Relaxed structures from a DFT study of Al(N(CH3)2)2I adsorbed on Al-terminated γ-TiAl(110)

They can include metastable forms and reference structures, such as a clean host or a free molecule. Learned potentials proposed many of the starting structures, and made any amorphous part.

A slab (Al49C4H12IN2Ti36), relaxed in rev-vdW-DF2 with the first 48 atoms held:
104
Lattice="12.1905 0 0 -4.0635 11.2331 0 0 0 25" pbc="T T F"
Al 0 1.404 6
Al 4.064 1.404 6
Al 8.127 1.404 6
Al 0 4.212 6
Al 4.064 4.212 6
Al 8.127 4.212 6
Al 0 7.021 6
Al 4.064 7.021 6
Al 8.127 7.021 6
Al 0 9.829 6
Al 4.064 9.829 6
Al 8.127 9.829 6
Ti 2.032 0 7.404
Ti 6.095 0 7.404
Ti 10.159 0 7.404
Ti 2.032 2.808 7.404
Ti 6.095 2.808 7.404
Ti 10.159 2.808 7.404
Ti -2.032 5.617 7.404
Ti 2.032 5.617 7.404
Ti 6.095 5.617 7.404
Ti -2.032 8.425 7.404
Ti 2.032 8.425 7.404
Ti 6.095 8.425 7.404
Al 0 1.404 8.808
Al 4.064 1.404 8.808
Al 8.127 1.404 8.808
Al 0 4.212 8.808
Al 4.064 4.212 8.808
Al 8.127 4.212 8.808
Al 0 7.021 8.808
Al 4.064 7.021 8.808
Al 8.127 7.021 8.808
Al 0 9.829 8.808
Al 4.064 9.829 8.808
Al 8.127 9.829 8.808
Ti 2.032 0 10.212
Ti 6.095 0 10.212
Ti 10.159 0 10.212
Ti 2.032 2.808 10.212
Ti 6.095 2.808 10.212
Ti 10.159 2.808 10.212
Ti -2.032 5.617 10.212
Ti 2.032 5.617 10.212
Ti 6.095 5.617 10.212
Ti -2.032 8.425 10.212
Ti 2.032 8.425 10.212
Ti 6.095 8.425 10.212
Al 0.004 1.407 11.623
Al 4.062 1.4 11.638
Al 8.124 1.406 11.626
Al 0.002 4.224 11.634
Al 4.064 4.212 11.63
Al 8.124 4.218 11.626
Al 0.001 7.019 11.644
Al 0.001 9.828 11.638
Al 4.071 9.818 11.629
Al 8.119 9.815 11.629
Al 4.074 7.023 11.657
Al 8.116 7.024 11.658
Ti 10.162 0.008 12.985
Ti 2.01 2.802 13.036
Ti 6.1 2.804 13.038
Ti 10.174 2.811 13.02
Ti -2.048 11.226 13.049
Ti 2.054 5.621 13.074
Ti 6.094 5.615 13.075
Ti 10.137 5.628 13.071
Ti -2.031 8.421 13.057
Ti 2.034 8.421 13.055
Ti 2.045 11.23 13.052
Ti 6.093 8.404 13.153
Al 8.148 1.401 14.348
Al 4.052 4.173 14.328
Al 8.142 4.179 14.326
Al 4.087 9.861 14.333
Al 8.105 9.856 14.333
Al -0.015 1.402 14.355
Al 4.058 1.396 14.351
Al -0.006 4.217 14.364
Al 0.002 7.021 14.394
Al 0 9.83 14.368
Al 4.001 6.99 14.573
Al 8.187 6.989 14.572
Al 6.095 8.141 15.984
N 4.397 7.194 16.539
N 7.789 7.186 16.538
H 7.061 5.194 16.749
H -3.25 8.983 16.739
H 3.261 9.001 16.729
H 5.105 5.195 16.76
H -2.408 7.488 17.21
H 2.402 7.517 17.201
C 3.381 8.028 17.226
C 8.809 8.009 17.232
H 8.715 5.453 17.349
C 4.463 5.917 17.281
C 7.71 5.907 17.274
H 3.454 5.473 17.359
I 6.104 10.253 17.583
H 4.851 6.071 18.303
H 7.325 6.059 18.297
H 3.671 8.215 18.273
H 8.516 8.196 18.279

A slab (Al49C4H12IN2Ti36), relaxed in rev-vdW-DF2 with the first 48 atoms held:
104
Lattice="12.1905 0 0 -4.0635 11.2331 0 0 0 25" pbc="T T F"
Al 0 1.404 6
Al 4.064 1.404 6
Al 8.127 1.404 6
Al 0 4.212 6
Al 4.064 4.212 6
Al 8.127 4.212 6
Al 0 7.021 6
Al 4.064 7.021 6
Al 8.127 7.021 6
Al 0 9.829 6
Al 4.064 9.829 6
Al 8.127 9.829 6
Ti 2.032 0 7.404
Ti 6.095 0 7.404
Ti 10.159 0 7.404
Ti 2.032 2.808 7.404
Ti 6.095 2.808 7.404
Ti 10.159 2.808 7.404
Ti -2.032 5.617 7.404
Ti 2.032 5.617 7.404
Ti 6.095 5.617 7.404
Ti -2.032 8.425 7.404
Ti 2.032 8.425 7.404
Ti 6.095 8.425 7.404
Al 0 1.404 8.808
Al 4.064 1.404 8.808
Al 8.127 1.404 8.808
Al 0 4.212 8.808
Al 4.064 4.212 8.808
Al 8.127 4.212 8.808
Al 0 7.021 8.808
Al 4.064 7.021 8.808
Al 8.127 7.021 8.808
Al 0 9.829 8.808
Al 4.064 9.829 8.808
Al 8.127 9.829 8.808
Ti 2.032 0 10.212
Ti 6.095 0 10.212
Ti 10.159 0 10.212
Ti 2.032 2.808 10.212
Ti 6.095 2.808 10.212
Ti 10.159 2.808 10.212
Ti -2.032 5.617 10.212
Ti 2.032 5.617 10.212
Ti 6.095 5.617 10.212
Ti -2.032 8.425 10.212
Ti 2.032 8.425 10.212
Ti 6.095 8.425 10.212
Al 4.065 1.402 11.644
Al -0.008 4.199 11.628
Al 4.065 4.211 11.638
Al 8.134 4.201 11.63
Al 0.004 7.023 11.623
Al 4.062 7.016 11.637
Al 8.124 7.022 11.626
Al 0.001 9.84 11.635
Al 4.065 9.828 11.629
Al 8.125 9.834 11.626
Al -0.011 1.408 11.658
Al 8.138 1.406 11.657
Ti -2.029 5.625 12.986
Ti 2.016 5.609 13.048
Ti -2.017 8.428 13.021
Ti 2.01 8.419 13.036
Ti 6.101 8.42 13.037
Ti 2.01 0.011 13.07
Ti 6.117 0.004 13.074
Ti 2.033 2.804 13.056
Ti 6.099 2.803 13.057
Ti 6.109 5.613 13.052
Ti 6.096 11.232 13.074
Ti 10.156 2.787 13.154
Al -0.021 4.24 14.331
Al 8.15 4.243 14.337
Al 8.147 7.018 14.348
Al 4.052 9.788 14.325
Al 8.142 9.796 14.327
Al 4.065 1.404 14.394
Al 4.063 4.213 14.368
Al -0.015 7.019 14.355
Al 4.059 7.012 14.351
Al -0.005 9.833 14.364
Al 0.063 1.376 14.572
Al 8.068 1.37 14.572
Al 10.159 2.521 15.987
N -0.33 1.581 16.54
N 8.47 1.559 16.539
H 0.798 3.394 16.728
H 7.319 3.354 16.749
H 5.136 10.8 16.736
H 7.092 10.815 16.769
H 1.664 1.912 17.197
H 6.477 1.856 17.212
C 0.683 2.42 17.225
C 7.45 2.378 17.237
C 8.553 0.277 17.268
C 11.801 0.305 17.283
H 3.485 11.055 17.346
H -3.442 11.096 17.353
I 10.145 4.632 17.586
H 8.943 0.424 18.29
H 11.422 0.459 18.308
H 0.395 2.606 18.272
H 7.743 2.559 18.284

A slab (Al49C4H12IN2Ti36), relaxed in rev-vdW-DF2 with the first 48 atoms held:
104
Lattice="12.1905 0 0 -4.0635 11.2331 0 0 0 25" pbc="T T F"
Al 0 1.404 6
Al 4.064 1.404 6
Al 8.127 1.404 6
Al 0 4.212 6
Al 4.064 4.212 6
Al 8.127 4.212 6
Al 0 7.021 6
Al 4.064 7.021 6
Al 8.127 7.021 6
Al 0 9.829 6
Al 4.064 9.829 6
Al 8.127 9.829 6
Ti 2.032 0 7.404
Ti 6.095 0 7.404
Ti 10.159 0 7.404
Ti 2.032 2.808 7.404
Ti 6.095 2.808 7.404
Ti 10.159 2.808 7.404
Ti -2.032 5.617 7.404
Ti 2.032 5.617 7.404
Ti 6.095 5.617 7.404
Ti -2.032 8.425 7.404
Ti 2.032 8.425 7.404
Ti 6.095 8.425 7.404
Al 0 1.404 8.808
Al 4.064 1.404 8.808
Al 8.127 1.404 8.808
Al 0 4.212 8.808
Al 4.064 4.212 8.808
Al 8.127 4.212 8.808
Al 0 7.021 8.808
Al 4.064 7.021 8.808
Al 8.127 7.021 8.808
Al 0 9.829 8.808
Al 4.064 9.829 8.808
Al 8.127 9.829 8.808
Ti 2.032 0 10.212
Ti 6.095 0 10.212
Ti 10.159 0 10.212
Ti 2.032 2.808 10.212
Ti 6.095 2.808 10.212
Ti 10.159 2.808 10.212
Ti -2.032 5.617 10.212
Ti 2.032 5.617 10.212
Ti 6.095 5.617 10.212
Ti -2.032 8.425 10.212
Ti 2.032 8.425 10.212
Ti 6.095 8.425 10.212
Al 0.006 1.395 11.648
Al 4.051 1.394 11.618
Al 8.137 1.412 11.648
Al -0.002 4.219 11.632
Al 4.062 4.209 11.625
Al 8.135 4.205 11.644
Al 0.002 7.03 11.634
Al 4.058 7.024 11.627
Al 8.128 7.011 11.622
Al 4.062 9.839 11.638
Al 8.129 9.829 11.623
Al -0.003 9.834 11.659
Ti 2.011 2.81 13.005
Ti 2.053 5.626 13.028
Ti 6.087 5.605 13.033
Ti 10.149 5.629 13.047
Ti 6.072 8.418 13.017
Ti 6.102 0.005 13.069
Ti 10.177 0.02 13.065
Ti 6.082 2.794 13.053
Ti 10.215 2.806 13.095
Ti -2.01 8.431 13.065
Ti 2.028 8.446 13.078
Ti -2.07 11.193 13.114
Al 4.033 1.411 14.287
Al 4.055 4.206 14.344
Al 0.015 4.25 14.348
Al 0.017 7.02 14.344
Al 8.108 7 14.346
Al 8.146 1.414 14.38
Al 8.127 4.205 14.36
Al 4.072 7.023 14.361
Al 4.08 9.84 14.384
Al 7.991 9.757 14.372
Al 0.069 1.438 14.598
Al 0.072 9.854 14.588
Al -2.222 10.842 15.838
H 2.462 2.446 16.435
N 0.765 1.161 16.527
N -0.499 10.174 16.566
H 4.351 0.925 16.767
H -0.994 8.122 16.854
H 11.063 0.29 16.999
C 1.596 2.248 17.085
H 1.017 3.187 17.153
I 8.296 8.884 17.169
C -0.425 8.919 17.35
C 0.305 11.186 17.288
C 11.778 1.01 17.417
H 0.63 8.602 17.436
H 1.361 10.87 17.351
H 11.27 1.987 17.508
H 1.95 1.989 18.099
H 3.98 0.103 18.311
H -0.118 0.67 18.424
H -0.839 9.057 18.363

A slab (Al49C4H12IN2Ti36), relaxed in rev-vdW-DF2 with the first 48 atoms held:
104
Lattice="12.1905 0 0 -4.0635 11.2331 0 0 0 25" pbc="T T F"
Al 0 1.404 6
Al 4.064 1.404 6
Al 8.127 1.404 6
Al 0 4.212 6
Al 4.064 4.212 6
Al 8.127 4.212 6
Al 0 7.021 6
Al 4.064 7.021 6
Al 8.127 7.021 6
Al 0 9.829 6
Al 4.064 9.829 6
Al 8.127 9.829 6
Ti 2.032 0 7.404
Ti 6.095 0 7.404
Ti 10.159 0 7.404
Ti 2.032 2.808 7.404
Ti 6.095 2.808 7.404
Ti 10.159 2.808 7.404
Ti -2.032 5.617 7.404
Ti 2.032 5.617 7.404
Ti 6.095 5.617 7.404
Ti -2.032 8.425 7.404
Ti 2.032 8.425 7.404
Ti 6.095 8.425 7.404
Al 0 1.404 8.808
Al 4.064 1.404 8.808
Al 8.127 1.404 8.808
Al 0 4.212 8.808
Al 4.064 4.212 8.808
Al 8.127 4.212 8.808
Al 0 7.021 8.808
Al 4.064 7.021 8.808
Al 8.127 7.021 8.808
Al 0 9.829 8.808
Al 4.064 9.829 8.808
Al 8.127 9.829 8.808
Ti 2.032 0 10.212
Ti 6.095 0 10.212
Ti 10.159 0 10.212
Ti 2.032 2.808 10.212
Ti 6.095 2.808 10.212
Ti 10.159 2.808 10.212
Ti -2.032 5.617 10.212
Ti 2.032 5.617 10.212
Ti 6.095 5.617 10.212
Ti -2.032 8.425 10.212
Ti 2.032 8.425 10.212
Ti 6.095 8.425 10.212
Al 4.049 1.414 11.648
Al 8.137 1.412 11.646
Al 4.048 4.199 11.647
Al 8.137 4.207 11.646
Al 0.003 7.027 11.616
Al 4.064 7.011 11.624
Al 8.124 7.01 11.631
Al 0.005 9.839 11.628
Al 4.064 9.839 11.63
Al 8.121 9.824 11.614
Al 0.007 1.41 11.65
Al 0.009 4.208 11.651
Ti 2.045 5.618 13.032
Ti -2.038 8.431 13.015
Ti 2.06 8.431 13.021
Ti 6.07 8.412 13.017
Ti -2.027 11.23 13.031
Ti 6.089 0.021 13.057
Ti 6.097 2.808 13.073
Ti 10.203 2.811 13.091
Ti -2.015 5.623 13.056
Ti 6.081 5.593 13.056
Ti 6.109 11.231 13.055
Ti 1.961 2.807 13.185
Al 8.123 7.011 14.345
Al -0.006 7.089 14.294
Al 0.016 9.831 14.341
Al 8.1 9.763 14.295
Al 4.06 1.409 14.403
Al 8.151 1.409 14.383
Al 4.06 4.199 14.403
Al 8.147 4.213 14.383
Al 4.071 7.021 14.352
Al 4.068 9.835 14.355
Al -0.05 1.276 14.54
Al -0.044 4.345 14.541
Al 1.574 2.807 16.046
H 2.213 0.029 16.34
H 2.228 5.582 16.341
N 0.458 1.234 16.511
N 0.467 4.386 16.512
H 0.775 6.471 16.862
H -3.308 10.382 16.862
C 1.305 0.107 16.955
H 10.663 1.872 16.966
H 10.668 3.761 16.963
C 1.319 5.509 16.955
H 11.042 0.209 17.428
C 11.451 1.234 17.38
C -0.732 4.393 17.379
H -1.135 5.42 17.428
I 3.644 2.8 17.671
H 1.599 0.24 18.01
H 1.614 5.376 18.011
H -0.498 1.559 18.407
H -0.495 4.064 18.406
